Relaxed structures: Pb(111) on ZrN(110) (rock salt structure)

The metal film is strained to fit the substrate, and the learned potential PET-MAD placed it. DFT then relaxed the substrate's upper half and the film's two nearest planes, with the rest of the film rigid.

The strained film alone (44 Pb atoms), relaxed in r2SCAN+rVV10:
44
Lattice="0 9.1543 0 -12.9461 0 0 0 0 30.4788" pbc="T T F"
Pb -9.07 0.404 16.224
Pb -12.594 1.163 16.229
Pb -3.195 2.065 16.225
Pb -6.675 2.831 16.208
Pb -10.272 3.745 16.231
Pb -0.805 4.51 16.209
Pb -4.391 5.355 16.215
Pb -7.882 6.174 16.216
Pb -11.383 7.036 16.243
Pb -1.962 7.841 16.172
Pb -5.502 8.673 16.25
Pb -1.665 0.693 18.918
Pb -5.172 1.537 18.932
Pb -8.724 2.368 18.917
Pb -12.245 3.189 18.934
Pb -2.814 4.033 18.929
Pb -6.369 4.858 18.922
Pb -0.47 6.516 18.918
Pb -3.996 7.349 18.936
Pb -7.537 8.207 18.948
Pb -11.053 9.003 18.928
Pb -9.857 5.695 18.961
Pb -3.703 0.223 21.862
Pb -7.234 1.055 21.862
Pb -10.764 1.887 21.862
Pb -1.349 2.719 21.862
Pb -4.88 3.551 21.862
Pb -8.411 4.384 21.862
Pb -11.941 5.216 21.862
Pb -2.526 6.048 21.862
Pb -6.057 6.88 21.862
Pb -9.588 7.712 21.862
Pb -0.172 8.545 21.862
Pb -9.195 0.5 24.723
Pb -12.726 1.332 24.723
Pb -3.311 2.164 24.723
Pb -6.841 2.997 24.723
Pb -10.372 3.829 24.723
Pb -0.957 4.661 24.723
Pb -4.488 5.493 24.723
Pb -8.018 6.325 24.723
Pb -11.549 7.158 24.723
Pb -2.134 7.99 24.723
Pb -5.664 8.822 24.723

The substrate's slab alone (48 N and 48 Zr atoms), relaxed in r2SCAN+rVV10:
96
Lattice="0 9.1543 0 -12.9461 0 0 0 0 30.4788" pbc="T T F"
N -11.327 0 5.5
N -8.091 0 5.5
N -4.854 0 5.5
N -1.617 0 5.5
Zr -11.327 2.29 5.529
Zr -8.09 2.29 5.529
Zr -4.854 2.29 5.529
Zr -1.617 2.29 5.529
N -11.327 4.578 5.5
N -8.091 4.578 5.5
N -4.854 4.578 5.5
N -1.617 4.578 5.5
Zr -11.327 6.867 5.529
Zr -8.09 6.867 5.529
Zr -4.854 6.867 5.529
Zr -1.617 6.867 5.529
Zr -9.709 0.001 6.931
Zr -6.472 0.001 6.931
Zr -3.235 0.001 6.931
Zr 0.001 0.001 6.931
Zr -9.709 4.578 6.931
Zr -6.472 4.578 6.931
Zr -3.235 4.578 6.931
Zr 0.001 4.578 6.931
N -9.709 2.29 6.994
N -6.472 2.29 6.994
N -3.236 2.29 6.994
N 0.001 2.29 6.994
N -9.709 6.867 6.994
N -6.472 6.867 6.994
N -3.236 6.867 6.994
N 0.001 6.867 6.994
N -11.328 0 8.634
N -8.091 0 8.634
N -4.855 0 8.634
N -1.618 0 8.634
Zr -11.328 2.289 8.634
Zr -8.091 2.289 8.634
Zr -4.855 2.289 8.634
Zr -1.618 2.289 8.634
N -11.328 4.577 8.634
N -8.091 4.577 8.634
N -4.855 4.577 8.634
N -1.618 4.577 8.634
Zr -11.328 6.866 8.634
Zr -8.091 6.866 8.634
Zr -4.855 6.866 8.634
Zr -1.618 6.866 8.634
Zr -9.709 0 10.293
Zr -6.473 0 10.293
Zr -3.236 0 10.293
Zr 0 0 10.293
N -9.709 2.288 10.255
N -6.473 2.288 10.255
N -3.236 2.288 10.255
N 0 2.288 10.255
Zr -9.709 4.577 10.293
Zr -6.473 4.577 10.293
Zr -3.236 4.577 10.293
Zr 0 4.577 10.293
N -9.709 6.865 10.255
N -6.473 6.865 10.255
N -3.236 6.865 10.255
N 0 6.865 10.255
N -11.328 -0.001 11.911
N -8.092 -0.001 11.911
N -4.855 -0.001 11.911
N -1.619 -0.001 11.911
N -11.328 4.576 11.911
N -8.092 4.576 11.911
N -4.855 4.576 11.911
N -1.619 4.576 11.911
Zr -11.328 2.288 11.972
Zr -8.092 2.288 11.972
Zr -4.855 2.288 11.972
Zr -1.619 2.288 11.972
Zr -11.328 6.865 11.972
Zr -8.092 6.865 11.972
Zr -4.855 6.865 11.972
Zr -1.619 6.865 11.972
Zr -9.71 -0.001 13.376
Zr -6.474 -0.001 13.376
Zr -3.237 -0.001 13.376
Zr 0 -0.001 13.376
N -9.71 2.288 13.406
N -6.473 2.288 13.406
N -3.237 2.288 13.406
N 0 2.288 13.406
Zr -9.71 4.576 13.376
Zr -6.474 4.576 13.376
Zr -3.237 4.576 13.376
Zr 0 4.576 13.376
N -9.71 6.865 13.406
N -6.473 6.865 13.406
N -3.237 6.865 13.406
N 0 6.865 13.406

The strained film alone (44 Pb atoms), relaxed in r2SCAN+rVV10:
44
Lattice="0 9.1543 0 -12.9461 0 0 0 0 30.4788" pbc="T T F"
Pb -9.283 0.131 15.709
Pb -12.814 0.963 15.709
Pb -3.398 1.795 15.709
Pb -6.929 2.627 15.709
Pb -10.46 3.459 15.709
Pb -1.045 4.292 15.709
Pb -4.575 5.124 15.709
Pb -8.106 5.956 15.709
Pb -11.637 6.788 15.709
Pb -2.221 7.62 15.709
Pb -5.752 8.453 15.709
Pb -1.862 0.478 18.416
Pb -5.393 1.31 18.416
Pb -8.924 2.142 18.416
Pb -12.454 2.974 18.416
Pb -3.039 3.806 18.416
Pb -6.57 4.639 18.416
Pb -10.101 5.471 18.416
Pb -0.685 6.303 18.416
Pb -4.216 7.135 18.416
Pb -7.747 7.968 18.416
Pb -11.277 8.8 18.416
Pb -7.398 0.815 21.363
Pb -10.929 1.648 21.363
Pb -1.513 2.48 21.363
Pb -5.044 3.312 21.363
Pb -8.575 4.144 21.363
Pb -12.106 4.976 21.363
Pb -2.69 5.809 21.363
Pb -6.221 6.641 21.363
Pb -9.752 7.473 21.363
Pb -0.336 8.305 21.363
Pb -3.867 9.137 21.363
Pb -9.359 0.261 24.224
Pb -12.89 1.093 24.224
Pb -3.475 1.925 24.224
Pb -7.006 2.757 24.224
Pb -10.536 3.59 24.224
Pb -1.121 4.422 24.224
Pb -4.652 5.254 24.224
Pb -8.183 6.086 24.224
Pb -11.713 6.918 24.224
Pb -2.298 7.75 24.224
Pb -5.829 8.583 24.224
